Relaxed structures from a DFT study of the coincidence interface of Si-terminated CoSi2(111) with N-terminated WC-type TaN(0001)

They can include metastable forms and reference structures, such as a clean host or a free molecule. Learned potentials proposed many of the starting structures, and made any amorphous part.

A slab (Co24N48Si48Ta36), relaxed in r2SCAN with the first 24 atoms held:
156
Lattice="9.3964 3.255 0 -7.5171 6.51 0 0 0 30.4637" pbc="T T F"
Ta 3.132 1.085 23.021
Ta 0.313 1.628 23.021
Ta -2.506 2.17 23.021
Ta 7.83 2.713 23.021
Ta 5.011 3.255 23.021
Ta 2.192 3.798 23.021
Ta -0.626 4.34 23.021
Ta -3.445 4.883 23.021
Ta -6.264 5.425 23.021
Ta 4.072 5.968 23.021
Ta 1.253 6.51 23.021
Ta -1.566 7.053 23.021
N 1.566 0.543 24.464
N -1.253 1.085 24.464
N 6.264 2.17 24.464
N 3.445 2.713 24.464
N 0.626 3.255 24.464
N -2.192 3.798 24.464
N -5.011 4.34 24.464
N 5.325 4.883 24.464
N 2.506 5.425 24.464
N -0.313 5.968 24.464
N -3.132 6.51 24.464
N 1.566 8.138 24.464
Si -0.609 1.954 5.415
Si 3.153 1.96 5.409
Si -2.471 5.211 5.408
Si 1.29 5.219 5.412
Si 5.038 5.209 5.419
Si -0.604 8.457 5.394
Si 3.161 8.48 5.391
Co 1.287 7.393 6.048
Co 1.264 0.88 6.079
Co -4.359 4.136 6.061
Co -0.586 4.129 6.088
Co 3.165 4.129 6.099
Co 6.913 4.107 6.089
Co -2.485 7.374 6.061
Si -2.479 3.04 6.815
Si 1.284 3.045 6.879
Si 5.035 3.028 6.881
Si -4.37 6.304 6.869
Si -0.59 6.303 6.859
Si 3.162 6.307 6.871
Si 1.277 9.549 6.893
Si -4.363 4.148 8.34
Si -2.482 7.364 8.339
Si 1.293 7.394 8.332
Si 1.255 0.875 8.355
Si -0.579 4.136 8.366
Si 3.168 4.134 8.371
Si 6.912 4.098 8.362
Co -2.476 3.034 9.105
Co 1.298 3.041 9.209
Co 5.035 2.998 9.214
Co -4.393 6.317 9.188
Co -0.575 6.32 9.167
Co 3.164 6.328 9.19
Co 1.274 9.541 9.239
Si -0.601 1.955 9.944
Si -2.485 5.225 9.857
Si 1.296 5.228 9.931
Si 5.039 5.202 9.874
Si 3.152 1.939 9.99
Si -0.583 8.455 9.985
Si 3.154 8.48 9.985
Si -2.489 3.023 11.307
Si 1.294 3.017 11.424
Si 5.045 2.98 11.415
Si -0.567 6.308 11.414
Si 3.189 6.317 11.44
Si 8.79 3.046 11.503
Si -4.39 6.314 11.451
Co -2.485 5.23 12.123
Co 5.021 5.199 12.209
Co -0.642 1.983 12.328
Co 1.341 5.211 12.33
Co -0.531 8.384 12.53
Co 3.152 8.516 12.53
Co 3.118 1.854 12.57
Si -0.663 4.23 12.803
Si 1.355 7.322 12.847
Si -4.359 4.205 12.853
Si -2.444 7.257 12.93
Si 1.181 0.908 12.98
Si 3.17 4.084 12.981
Si 6.983 4.1 12.995
Co 5.07 3.037 13.638
Co -2.56 3.149 13.604
Co 1.084 3.212 13.753
Si 5.239 5.128 14.378
Si 1.216 5.285 14.637
Si 3.269 1.229 14.808
Si -0.055 7.811 14.839
Si 3.169 8.574 14.762
Si -0.904 2.54 14.928
N -0.134 6.09 15.546
N 0.575 3.214 15.748
N -2.129 3.672 15.711
N -5.869 6.967 15.717
N 1.571 8.192 15.712
N 2.449 5.414 15.832
N -3.207 6.599 15.797
N 4.261 7.635 15.816
N -1.186 8.658 15.826
N -1.209 1.146 15.886
N 3.423 2.6 15.894
N 5.311 4.886 15.999
Ta -3.446 4.876 17.025
Ta 2.186 3.764 17.131
Ta -0.633 4.372 17.106
Ta 4.02 5.988 17.149
Ta -1.587 7.036 17.119
Ta 0.364 1.603 17.184
Ta -2.508 2.171 17.21
Ta 7.85 2.773 17.173
Ta 5.012 3.209 17.156
Ta 1.27 6.543 17.187
Ta -6.269 5.429 17.272
Ta -4.378 7.555 17.288
N 0.628 3.256 18.622
N -2.186 3.809 18.601
N -5 4.336 18.631
N 5.309 4.876 18.638
N 2.495 5.42 18.624
N -0.313 5.971 18.614
N -3.116 6.486 18.634
N -1.248 8.672 18.627
N -1.237 1.096 18.656
N 3.452 2.713 18.653
N -5.95 7.045 18.698
N 1.552 8.147 18.666
Ta 0.314 1.633 20.091
Ta -2.507 2.174 20.078
Ta 7.827 2.715 20.086
Ta 5.014 3.255 20.076
Ta 2.193 3.799 20.072
Ta -0.626 4.342 20.055
Ta -3.438 4.875 20.058
Ta 4.072 5.963 20.073
Ta 1.248 6.508 20.078
Ta -1.561 7.048 20.066
Ta -4.377 7.591 20.107
Ta 3.133 8.675 20.107
N 1.566 0.543 21.512
N -1.253 1.089 21.502
N 3.447 2.715 21.502
N 0.627 3.262 21.495
N -2.19 3.801 21.491
N -5.005 4.335 21.498
N 5.324 4.883 21.498
N 2.504 5.425 21.496
N -0.315 5.965 21.494
N -3.124 6.5 21.497
N 1.561 8.136 21.505
N -1.254 8.677 21.497

A slab (Co25N48Si50Ta36), relaxed in r2SCAN with the first 24 atoms held:
159
Lattice="9.3964 3.255 0 -7.5171 6.51 0 0 0 30.4637" pbc="T T F"
Ta 3.132 1.085 23.021
Ta 0.313 1.628 23.021
Ta -2.506 2.17 23.021
Ta 7.83 2.713 23.021
Ta 5.011 3.255 23.021
Ta 2.192 3.798 23.021
Ta -0.626 4.34 23.021
Ta -3.445 4.883 23.021
Ta -6.264 5.425 23.021
Ta 4.072 5.968 23.021
Ta 1.253 6.51 23.021
Ta -1.566 7.053 23.021
N 1.566 0.543 24.464
N -1.253 1.085 24.464
N 6.264 2.17 24.464
N 3.445 2.713 24.464
N 0.626 3.255 24.464
N -2.192 3.798 24.464
N -5.011 4.34 24.464
N 5.325 4.883 24.464
N 2.506 5.425 24.464
N -0.313 5.968 24.464
N -3.132 6.51 24.464
N 1.566 8.138 24.464
Si 0.797 1.672 4.823
Si 4.577 1.677 4.819
Si -4.833 4.926 4.805
Si -1.07 4.938 4.83
Si 2.694 4.92 4.835
Si 6.447 4.927 4.811
Si 0.818 8.177 4.825
Co 0.803 3.845 5.493
Co 4.58 3.841 5.501
Co 8.32 3.835 5.486
Co -2.959 3.85 5.467
Co -4.833 7.097 5.458
Co -1.061 7.11 5.507
Co 2.704 7.085 5.489
Si -1.082 2.756 6.247
Si 2.689 2.755 6.229
Si -6.709 6.006 6.243
Si -2.949 6.022 6.231
Si 6.451 2.76 6.299
Si 0.816 6.015 6.261
Si 4.578 6.008 6.282
Si -2.966 3.87 7.742
Si -4.844 7.088 7.735
Si 0.789 3.85 7.771
Si 4.582 3.84 7.773
Si 8.311 3.831 7.765
Si -1.057 7.121 7.784
Si 2.718 7.073 7.772
Co 2.693 2.752 8.533
Co -2.963 6.044 8.538
Co -1.126 2.758 8.555
Co -6.711 5.98 8.554
Co 0.829 6.026 8.577
Co 4.604 5.995 8.627
Co 6.448 2.768 8.657
Si 0.79 1.659 9.179
Si -4.819 4.916 9.312
Si -1.069 4.949 9.26
Si 2.703 4.931 9.303
Si 4.563 1.679 9.361
Si 6.437 4.92 9.404
Si 0.828 8.176 9.37
Si 2.741 2.737 10.755
Si -1.161 2.804 10.814
Si -6.656 5.946 10.831
Si -2.975 6.08 10.779
Si 6.412 2.753 10.89
Si 4.612 5.98 10.941
Si 0.851 6.065 10.859
Co 0.768 1.684 11.385
Co -1.116 4.979 11.525
Co -4.76 4.935 11.604
Co 2.715 4.902 11.584
Co 4.529 1.688 11.781
Co 0.863 8.155 11.79
Si 8.395 3.848 12.017
Si 0.741 3.917 11.981
Co 6.462 4.928 12.055
Si -1.06 7.075 12.291
Si -2.965 3.851 12.36
Si -4.875 7.024 12.38
Si 2.795 7.081 12.443
Si 4.437 3.816 12.587
Co 2.247 2.747 13.048
Co 6.523 2.654 13.221
Co -2.745 5.922 13.211
Si 1.144 8.791 14.001
Co -1.144 1.219 14.119
Si 1.199 0.81 14.212
Si 0.358 3.053 14.291
Si 5.976 4.622 14.286
Si -1.414 4.657 14.552
Si 3.118 3.891 14.654
Si -1.713 7.217 14.803
Si 3.01 6.988 14.851
N 1.646 8.022 15.541
N 2.635 5.38 15.585
N -0.5 5.964 15.651
N -3.085 6.595 15.823
N 4.329 7.556 15.797
N 1.565 0.58 15.878
N 3.452 2.8 15.92
N -2.174 3.832 15.874
N 5.361 4.883 15.854
N -1.269 8.598 15.854
N 0.647 3.297 15.98
N 8.159 4.307 15.964
Ta 3.147 1.103 17.123
Ta -3.483 4.901 17.097
Ta 1.216 6.476 17.072
Ta 3.127 8.681 17.138
Ta 0.309 9.179 17.138
Ta 0.307 1.628 17.2
Ta -2.485 2.19 17.16
Ta 5.042 3.243 17.181
Ta 2.192 3.824 17.234
Ta -0.639 4.352 17.217
Ta 4.098 5.957 17.173
Ta -1.573 7.035 17.269
N 3.452 2.717 18.648
N -2.201 3.811 18.643
N 8.139 4.328 18.642
N 5.338 4.882 18.639
N 2.505 5.443 18.635
N -3.151 6.506 18.648
N -5.949 7.046 18.624
N 4.378 7.596 18.613
N 1.562 8.115 18.606
N 6.271 2.171 18.664
N 0.626 3.257 18.669
N -0.298 5.965 18.652
Ta 3.128 1.084 20.074
Ta 0.313 1.623 20.085
Ta -2.505 2.17 20.078
Ta 5.015 3.257 20.086
Ta 2.195 3.8 20.093
Ta -0.629 4.34 20.093
Ta -3.452 4.883 20.068
Ta 4.073 5.97 20.072
Ta 1.258 6.511 20.064
Ta -1.568 7.051 20.101
Ta 3.13 8.677 20.061
Ta 0.318 9.218 20.073
N 3.447 2.711 21.501
N 0.627 3.255 21.504
N -2.198 3.799 21.498
N 8.144 4.337 21.499
N 5.325 4.885 21.499
N 2.507 5.431 21.497
N -0.308 5.968 21.502
N -3.138 6.507 21.499
N -5.951 7.048 21.496
N 4.381 7.596 21.493
N 1.568 8.134 21.491
N -1.248 8.681 21.503

A slab (Co21N48Si42Ta36), relaxed in r2SCAN with the first 24 atoms held:
147
Lattice="9.3964 3.255 0 -7.5171 6.51 0 0 0 30.4637" pbc="T T F"
Ta 3.132 1.085 23.021
Ta 0.313 1.628 23.021
Ta -2.506 2.17 23.021
Ta 7.83 2.713 23.021
Ta 5.011 3.255 23.021
Ta 2.192 3.798 23.021
Ta -0.626 4.34 23.021
Ta -3.445 4.883 23.021
Ta -6.264 5.425 23.021
Ta 4.072 5.968 23.021
Ta 1.253 6.51 23.021
Ta -1.566 7.053 23.021
N 1.566 0.543 24.464
N -1.253 1.085 24.464
N 6.264 2.17 24.464
N 3.445 2.713 24.464
N 0.626 3.255 24.464
N -2.192 3.798 24.464
N -5.011 4.34 24.464
N 5.325 4.883 24.464
N 2.506 5.425 24.464
N -0.313 5.968 24.464
N -3.132 6.51 24.464
N 1.566 8.138 24.464
Si -1.428 1.61 6.93
Si 2.317 1.652 6.909
Si -3.318 4.898 6.899
Si 0.463 4.862 6.879
Si 4.194 4.899 6.907
Si -1.436 8.205 6.898
Si 2.352 8.196 6.897
Co 0.476 7.083 7.489
Co 0.465 0.573 7.641
Co -1.425 3.765 7.567
Co 2.32 3.802 7.579
Co 6.062 3.83 7.617
Co -3.329 7.097 7.581
Co 4.217 7.084 7.552
Si -1.41 5.984 8.106
Si 2.335 5.989 8.301
Si 0.443 9.249 8.32
Si 0.464 2.719 8.409
Si 4.195 2.754 8.392
Si -5.196 5.99 8.387
Si 6.072 5.983 8.377
Si -1.405 3.743 9.816
Si 0.521 7.136 9.757
Si 4.174 7.076 9.815
Si -3.381 7.171 9.828
Si 0.443 0.577 9.917
Si 2.335 3.8 9.85
Si 6.048 3.836 9.9
Co -1.404 6.06 10.366
Co 2.376 5.984 10.619
Co 0.431 9.252 10.625
Co 4.152 2.743 10.783
Co -5.216 5.971 10.812
Co 6.032 6.018 10.781
Co 0.449 2.741 10.862
Si -3.215 4.987 10.908
Si 0.433 4.998 11.069
Si -1.46 8.131 11.366
Si -1.471 1.601 11.491
Si 2.247 8.095 11.469
Si 2.33 1.631 11.587
Si 4.143 4.868 11.551
Si -1.51 5.869 12.658
Si 0.337 9.146 12.84
Si 2.243 5.844 12.897
Co -3.526 4.749 13.003
Si 5.99 5.719 13.025
Si 0.44 2.329 13.14
Si 4.15 2.678 13.071
Si -5.477 6.03 13.053
Co 0.321 4.542 13.187
Co -1.446 7.983 13.681
Co -1.525 1.413 13.826
Co 1.992 7.933 13.816
Co 4.075 4.952 14.085
Co 2.443 1.552 14.191
Si -1.707 3.769 14.178
Si -3.269 6.652 14.202
Si 0.19 6.478 14.29
Si 4.164 7.19 14.257
Si 6.003 3.626 14.6
Si 1.868 3.85 14.79
Si 0.066 0.117 14.903
N 6.243 2.244 15.731
N 1.471 0.584 15.82
N -1.194 1.059 15.803
N 3.25 2.698 15.846
N 5.307 4.774 15.778
N 2.485 5.263 15.827
N 1.622 8.261 15.79
N -2.125 3.822 15.857
N -0.266 6.027 15.888
N -3.138 6.473 15.892
N 4.389 7.571 15.906
N 0.669 3.304 15.988
Ta 3.095 1.079 17.142
Ta -3.437 4.863 17.149
Ta 6.897 5.417 17.117
Ta 4.077 5.913 17.135
Ta 1.297 6.544 17.136
Ta -1.569 7.084 17.132
Ta 0.306 1.678 17.219
Ta 7.812 2.709 17.151
Ta 4.95 3.212 17.156
Ta -0.61 4.377 17.176
Ta -6.237 5.416 17.188
Ta 2.192 3.789 17.314
N 6.256 2.173 18.625
N -2.188 3.79 18.623
N 8.13 4.342 18.636
N 5.321 4.868 18.618
N -0.298 5.991 18.625
N -3.129 6.509 18.618
N 4.391 7.576 18.629
N 1.574 8.145 18.632
N 1.56 0.55 18.655
N 3.443 2.685 18.676
N 0.616 3.266 18.703
N 2.518 5.444 18.663
Ta 0.306 1.627 20.096
Ta 7.827 2.713 20.07
Ta 5.013 3.251 20.076
Ta 2.193 3.8 20.119
Ta -0.632 4.349 20.084
Ta -3.442 4.88 20.067
Ta -6.261 5.424 20.078
Ta 6.888 5.424 20.063
Ta 4.079 5.968 20.073
Ta 1.255 6.518 20.074
Ta -1.566 7.054 20.063
Ta -4.384 7.586 20.081
N 3.45 2.707 21.506
N 0.619 3.257 21.511
N -2.195 3.797 21.495
N -5.007 4.339 21.495
N 8.136 4.338 21.499
N 5.327 4.88 21.494
N 2.51 5.434 21.505
N -0.313 5.975 21.497
N -3.129 6.506 21.495
N -5.951 7.05 21.503
N 1.566 8.14 21.496
N -1.252 8.678 21.494

A slab (Co21N48Si42Ta36), relaxed in r2SCAN with the first 24 atoms held:
147
Lattice="9.3964 3.255 0 -7.5171 6.51 0 0 0 30.4637" pbc="T T F"
Ta 3.132 1.085 23.021
Ta 0.313 1.628 23.021
Ta -2.506 2.17 23.021
Ta 7.83 2.713 23.021
Ta 5.011 3.255 23.021
Ta 2.192 3.798 23.021
Ta -0.626 4.34 23.021
Ta -3.445 4.883 23.021
Ta -6.264 5.425 23.021
Ta 4.072 5.968 23.021
Ta 1.253 6.51 23.021
Ta -1.566 7.053 23.021
N 1.566 0.543 24.464
N -1.253 1.085 24.464
N 6.264 2.17 24.464
N 3.445 2.713 24.464
N 0.626 3.255 24.464
N -2.192 3.798 24.464
N -5.011 4.34 24.464
N 5.325 4.883 24.464
N 2.506 5.425 24.464
N -0.313 5.968 24.464
N -3.132 6.51 24.464
N 1.566 8.138 24.464
Si 1.377 0.707 6.877
Si -4.3 3.975 6.898
Si -0.526 3.991 6.903
Si 3.245 3.986 6.879
Si 6.975 4.002 6.881
Si 1.344 7.227 6.893
Si -2.398 7.253 6.886
Co 1.373 2.887 7.531
Co 5.119 2.911 7.547
Co 1.346 9.395 7.524
Co -2.425 2.917 7.575
Co -4.259 6.139 7.567
Co 3.223 6.149 7.57
Co -0.536 6.16 7.572
Si -0.523 1.801 8.243
Si 3.259 1.801 8.325
Si 1.353 5.062 8.313
Si 3.235 8.326 8.312
Si -2.399 5.075 8.391
Si 5.092 5.067 8.357
Si -0.534 8.338 8.353
Si -2.48 2.884 9.838
Si 1.425 2.861 9.787
Si 5.106 2.915 9.829
Si -4.258 6.145 9.841
Si -0.521 6.217 9.838
Si 3.227 6.176 9.846
Si 1.345 9.366 9.8
Co -0.535 1.755 10.532
Co 3.245 8.343 10.62
Co 3.268 1.79 10.656
Co 1.361 5.075 10.655
Co 5.066 5.068 10.706
Co -0.543 8.362 10.709
Co -2.373 5.101 10.801
Si -0.494 3.892 10.95
Si 1.345 0.752 11.397
Si 6.972 4.025 11.445
Si 1.347 7.288 11.408
Si 3.224 3.943 11.479
Si -4.321 3.994 11.465
Si -2.37 7.31 11.516
Si -0.516 1.874 12.796
Si 3.258 1.716 12.88
Si 1.405 5.143 12.892
Si 3.167 8.469 12.852
Si 5.038 5.09 12.981
Si -2.684 5.307 13.037
Si -0.569 8.472 13.016
Co -0.679 4.217 13.054
Co 7.037 4.239 13.745
Co 1.381 7.366 13.701
Co 1.339 0.825 13.772
Co -4.513 4.017 13.79
Co 3.136 3.711 13.863
Co -2.409 7.368 14.096
Si 0.962 3.109 14.229
Si -2.339 3.227 14.249
Si -0.502 6.144 14.203
Si 3.087 6.018 14.345
Si 1.33 9.573 14.586
Si 5.157 3.372 14.845
Si -4.627 6.015 14.86
N 1.551 8.204 15.742
N 8.136 4.217 15.773
N -4.956 4.437 15.779
N -3.222 6.546 15.772
N -5.876 7.027 15.751
N 6.107 2.217 15.868
N 3.512 2.838 15.871
N 0.64 3.257 15.896
N -2.185 3.725 15.891
N 2.587 5.505 15.902
N -0.334 5.952 15.89
N 5.313 4.785 15.975
Ta 0.319 1.603 17.122
Ta 1.245 6.533 17.126
Ta -1.61 7.053 17.138
Ta 3.124 8.678 17.138
Ta 3.129 1.144 17.162
Ta 2.205 3.826 17.152
Ta -0.628 4.327 17.154
Ta -3.411 4.872 17.169
Ta 6.906 5.374 17.17
Ta 4.124 5.997 17.182
Ta 0.266 9.178 17.165
Ta 4.992 3.252 17.334
N 1.563 0.543 18.622
N 0.628 3.245 18.62
N -2.187 3.782 18.635
N 8.147 4.318 18.631
N -4.999 4.354 18.638
N 2.519 5.442 18.628
N -0.316 5.97 18.614
N -3.138 6.519 18.637
N 1.564 8.134 18.621
N 3.418 2.722 18.685
N 5.333 4.896 18.695
N -1.256 8.655 18.683
Ta 3.125 1.083 20.08
Ta 0.313 1.625 20.062
Ta -2.497 2.169 20.084
Ta 5.009 3.254 20.125
Ta 2.184 3.805 20.078
Ta -0.624 4.338 20.067
Ta -3.442 4.884 20.074
Ta -6.264 5.427 20.066
Ta 4.073 5.977 20.086
Ta 1.252 6.51 20.062
Ta -1.566 7.044 20.077
Ta 0.317 9.216 20.079
N 1.562 0.541 21.495
N -1.248 1.081 21.497
N 3.435 2.712 21.508
N 0.624 3.254 21.493
N -2.188 3.798 21.497
N -5.011 4.346 21.497
N 5.328 4.89 21.509
N 2.504 5.431 21.497
N -0.311 5.965 21.493
N -3.134 6.509 21.498
N 1.568 8.135 21.494
N -1.249 8.672 21.506

A slab (Co24N48Si48Ta36), relaxed in r2SCAN with the first 24 atoms held:
156
Lattice="9.3964 3.255 0 -7.5171 6.51 0 0 0 30.4637" pbc="T T F"
Ta 3.132 1.085 23.021
Ta 0.313 1.628 23.021
Ta -2.506 2.17 23.021
Ta 7.83 2.713 23.021
Ta 5.011 3.255 23.021
Ta 2.192 3.798 23.021
Ta -0.626 4.34 23.021
Ta -3.445 4.883 23.021
Ta -6.264 5.425 23.021
Ta 4.072 5.968 23.021
Ta 1.253 6.51 23.021
Ta -1.566 7.053 23.021
N 1.566 0.543 24.464
N -1.253 1.085 24.464
N 6.264 2.17 24.464
N 3.445 2.713 24.464
N 0.626 3.255 24.464
N -2.192 3.798 24.464
N -5.011 4.34 24.464
N 5.325 4.883 24.464
N 2.506 5.425 24.464
N -0.313 5.968 24.464
N -3.132 6.51 24.464
N 1.566 8.138 24.464
Si 2.948 8.622 5.445
Si -0.829 2.107 5.465
Si 2.932 2.102 5.455
Si -2.689 5.356 5.454
Si 1.068 5.361 5.466
Si 4.829 5.354 5.453
Si -0.799 8.609 5.453
Co 1.04 1.021 6.125
Co -4.576 4.273 6.103
Co -0.81 4.272 6.146
Co 2.948 4.273 6.133
Co 6.699 4.266 6.14
Co -2.689 7.533 6.102
Co 1.084 7.534 6.119
Si -2.699 3.191 6.903
Si 1.069 3.186 6.92
Si 4.822 3.183 6.923
Si 8.574 3.186 6.941
Si -4.576 6.449 6.882
Si -0.806 6.448 6.899
Si 2.956 6.441 6.928
Si 1.035 1.005 8.395
Si -4.576 4.288 8.381
Si -0.805 4.273 8.411
Si 2.96 4.27 8.401
Si 6.697 4.273 8.406
Si -2.689 7.523 8.371
Si 1.098 7.528 8.388
Co -2.712 3.194 9.226
Co -4.593 6.461 9.183
Co -0.776 6.46 9.217
Co 1.092 3.174 9.256
Co 4.831 3.176 9.27
Co 8.561 3.166 9.31
Co 2.968 6.437 9.281
Si -2.691 5.395 9.933
Si -0.824 8.6 9.949
Si -0.837 2.089 9.963
Si 2.97 2.094 9.989
Si 4.83 5.339 10.006
Si 1.09 5.37 9.965
Si 2.947 8.61 9.971
Si -2.688 3.188 11.411
Si 0.927 3.251 11.403
Si -4.595 6.471 11.398
Si -0.766 6.451 11.444
Si 4.892 3.158 11.515
Si 2.979 6.396 11.543
Si 8.456 3.151 11.583
Co -2.696 5.583 12.292
Co -0.865 2.095 12.382
Co 1.151 5.275 12.485
Co 4.82 5.348 12.527
Co 2.898 8.628 12.481
Si 1.09 1.016 12.749
Co 3.443 1.792 12.71
Co -1.069 8.387 12.73
Si -4.524 4.415 12.771
Si -0.859 4.396 12.819
Si 1.046 7.456 12.829
Si 3.085 4.094 13.052
Si 6.705 4.208 13.104
Co 1.127 3.042 13.648
Co -2.68 3.383 13.652
Si -2.808 6.949 14.053
Co 5.035 3.305 14.416
Si 2.546 1.729 14.712
Si 4.867 6.067 14.683
Si 3.037 8.66 14.686
Si 1.093 5.095 14.772
Si -0.983 2.55 14.852
Si -0.065 7.752 14.892
N 0.554 3.336 15.643
N -0.166 6.079 15.638
N -2.154 3.688 15.721
N -5.9 6.994 15.695
N 4.276 7.535 15.656
N 1.569 8.201 15.718
N 6.308 2.185 15.801
N 5.268 4.859 15.839
N -3.064 6.539 15.754
N -1.202 1.169 15.855
N 3.414 2.681 15.865
N 2.421 5.389 15.852
Ta -3.433 4.859 17.045
Ta -0.654 4.371 17.132
Ta 0.349 1.628 17.179
Ta 7.855 2.796 17.163
Ta 5.005 3.239 17.177
Ta 2.177 3.779 17.187
Ta -6.252 5.417 17.237
Ta 6.871 5.42 17.183
Ta 3.997 5.94 17.197
Ta 1.271 6.546 17.207
Ta -1.564 7.052 17.158
Ta -4.34 7.544 17.198
N -1.241 1.103 18.634
N 6.272 2.178 18.623
N 3.452 2.701 18.635
N 0.616 3.258 18.631
N -2.198 3.803 18.595
N 5.302 4.873 18.634
N 2.486 5.416 18.646
N -0.31 5.975 18.624
N -3.114 6.488 18.6
N -5.939 7.044 18.642
N 4.392 7.585 18.617
N 1.568 8.16 18.646
Ta 0.315 1.632 20.083
Ta -2.509 2.174 20.076
Ta 7.831 2.72 20.083
Ta 5.012 3.252 20.083
Ta 2.189 3.792 20.086
Ta -0.629 4.343 20.065
Ta -3.442 4.877 20.056
Ta -6.26 5.424 20.093
Ta 4.07 5.964 20.086
Ta 1.248 6.513 20.09
Ta -1.562 7.052 20.072
Ta -4.379 7.589 20.085
N 1.569 0.543 21.499
N -1.253 1.089 21.495
N 3.446 2.709 21.497
N 0.623 3.257 21.495
N -2.194 3.8 21.488
N -5.006 4.339 21.494
N 5.325 4.882 21.497
N 2.503 5.424 21.498
N -0.316 5.966 21.495
N -3.128 6.503 21.489
N 1.565 8.141 21.5
N -1.252 8.679 21.495

A slab (Co24N48Si48Ta36), relaxed in r2SCAN with the first 24 atoms held:
156
Lattice="9.3964 3.255 0 -7.5171 6.51 0 0 0 30.4637" pbc="T T F"
Ta 3.132 1.085 23.021
Ta 0.313 1.628 23.021
Ta -2.506 2.17 23.021
Ta 7.83 2.713 23.021
Ta 5.011 3.255 23.021
Ta 2.192 3.798 23.021
Ta -0.626 4.34 23.021
Ta -3.445 4.883 23.021
Ta -6.264 5.425 23.021
Ta 4.072 5.968 23.021
Ta 1.253 6.51 23.021
Ta -1.566 7.053 23.021
N 1.566 0.543 24.464
N -1.253 1.085 24.464
N 6.264 2.17 24.464
N 3.445 2.713 24.464
N 0.626 3.255 24.464
N -2.192 3.798 24.464
N -5.011 4.34 24.464
N 5.325 4.883 24.464
N 2.506 5.425 24.464
N -0.313 5.968 24.464
N -3.132 6.51 24.464
N 1.566 8.138 24.464
Si -5.665 6.146 5.437
Si -1.902 6.147 5.428
Si 1.87 6.143 5.439
Si 5.64 6.14 5.436
Si -0.012 2.892 5.464
Si 3.746 2.886 5.46
Si 7.496 2.881 5.459
Co -1.882 1.799 6.135
Co 1.863 1.804 6.128
Co -3.786 5.059 6.07
Co -0.02 5.071 6.094
Co 3.764 5.064 6.109
Co -1.901 8.306 6.131
Co 1.858 8.305 6.129
Si -0.01 0.707 6.899
Si -1.899 3.983 6.875
Si 1.871 3.99 6.863
Si 5.63 3.968 6.896
Si -3.778 7.22 6.908
Si -0.02 7.228 6.924
Si 3.743 7.228 6.902
Si -3.786 5.051 8.342
Si -1.873 1.807 8.402
Si 1.874 1.804 8.396
Si -0.023 5.083 8.375
Si 3.779 5.074 8.386
Si -1.899 8.299 8.405
Si 1.86 8.283 8.395
Co 0.002 0.687 9.24
Co -1.922 4.003 9.191
Co 1.88 4.018 9.163
Co 5.659 3.978 9.228
Co 3.761 7.232 9.24
Co -3.779 7.18 9.251
Co -0.031 7.229 9.267
Si -0.016 2.906 9.819
Si 3.753 2.874 9.861
Si 7.524 2.867 10.025
Si -5.65 6.127 9.977
Si -1.881 6.138 10.002
Si 1.858 6.182 10.008
Si 5.63 6.151 9.98
Si -1.886 3.96 11.439
Si 1.897 3.976 11.379
Si 5.713 3.956 11.434
Si -0.011 0.582 11.503
Si -3.755 7.173 11.503
Si -0.042 7.248 11.541
Si 3.74 7.275 11.482
Co 0.022 2.839 12.055
Co 3.791 2.837 12.167
Co -1.871 6.07 12.548
Co 5.625 6.166 12.459
Co 1.856 6.436 12.504
Co 7.558 2.838 12.553
Co -5.77 6.039 12.704
Si -3.782 5.054 12.833
Si 3.67 5.105 12.787
Si 1.86 1.778 12.854
Si -1.852 1.872 12.876
Si 0.039 4.978 12.862
Si -1.913 8.259 12.973
Co 5.431 3.985 13.694
Co -0.098 0.944 13.916
Si 1.758 8.272 13.989
Co 0.835 3.307 14.239
Si 3.203 3.19 14.306
Si 1.892 5.293 14.377
Si 7.19 3.123 14.742
Si -1.829 5.591 14.805
Si 5.644 6.465 14.79
Si -4.864 5.979 14.868
N -2.284 3.922 15.599
N -4.922 4.346 15.691
N 5.372 4.984 15.713
N -3.213 6.42 15.683
N 8.134 4.254 15.754
N -0.448 5.939 15.828
N 1.581 8.105 15.79
N 6.316 2.193 15.902
N 3.464 2.733 15.915
N 2.478 5.453 15.946
N -5.873 6.961 15.862
N 0.627 3.269 15.982
Ta 0.32 1.581 17.109
Ta -2.467 2.173 17.127
Ta 5.042 3.3 17.148
Ta 1.188 6.51 17.146
Ta 3.146 1.103 17.178
Ta 2.189 3.799 17.218
Ta -0.657 4.321 17.167
Ta -3.456 4.882 17.209
Ta 4.061 5.974 17.16
Ta -1.589 7.094 17.174
Ta 3.113 8.639 17.18
Ta 0.348 9.195 17.223
N -1.24 1.088 18.624
N 6.262 2.182 18.645
N 3.456 2.718 18.638
N 0.62 3.245 18.637
N -2.197 3.792 18.639
N 5.335 4.896 18.621
N 2.495 5.435 18.638
N -0.34 5.968 18.638
N -3.137 6.515 18.646
N -5.949 7.046 18.63
N 4.382 7.585 18.646
N 1.568 8.119 18.645
Ta 3.131 1.087 20.079
Ta 0.315 1.627 20.071
Ta -2.503 2.17 20.068
Ta 7.831 2.713 20.088
Ta 5.012 3.261 20.075
Ta 2.189 3.797 20.084
Ta -0.631 4.337 20.078
Ta -3.447 4.881 20.084
Ta 4.07 5.967 20.076
Ta 1.245 6.505 20.078
Ta -1.572 7.055 20.083
Ta 3.132 8.676 20.082
N -1.251 1.087 21.495
N 6.262 2.174 21.499
N 3.447 2.715 21.497
N 0.623 3.252 21.497
N -2.194 3.795 21.496
N 5.327 4.886 21.493
N 2.504 5.426 21.497
N -0.319 5.966 21.497
N -3.135 6.511 21.5
N -5.952 7.051 21.495
N 4.384 7.593 21.499
N 1.566 8.134 21.499
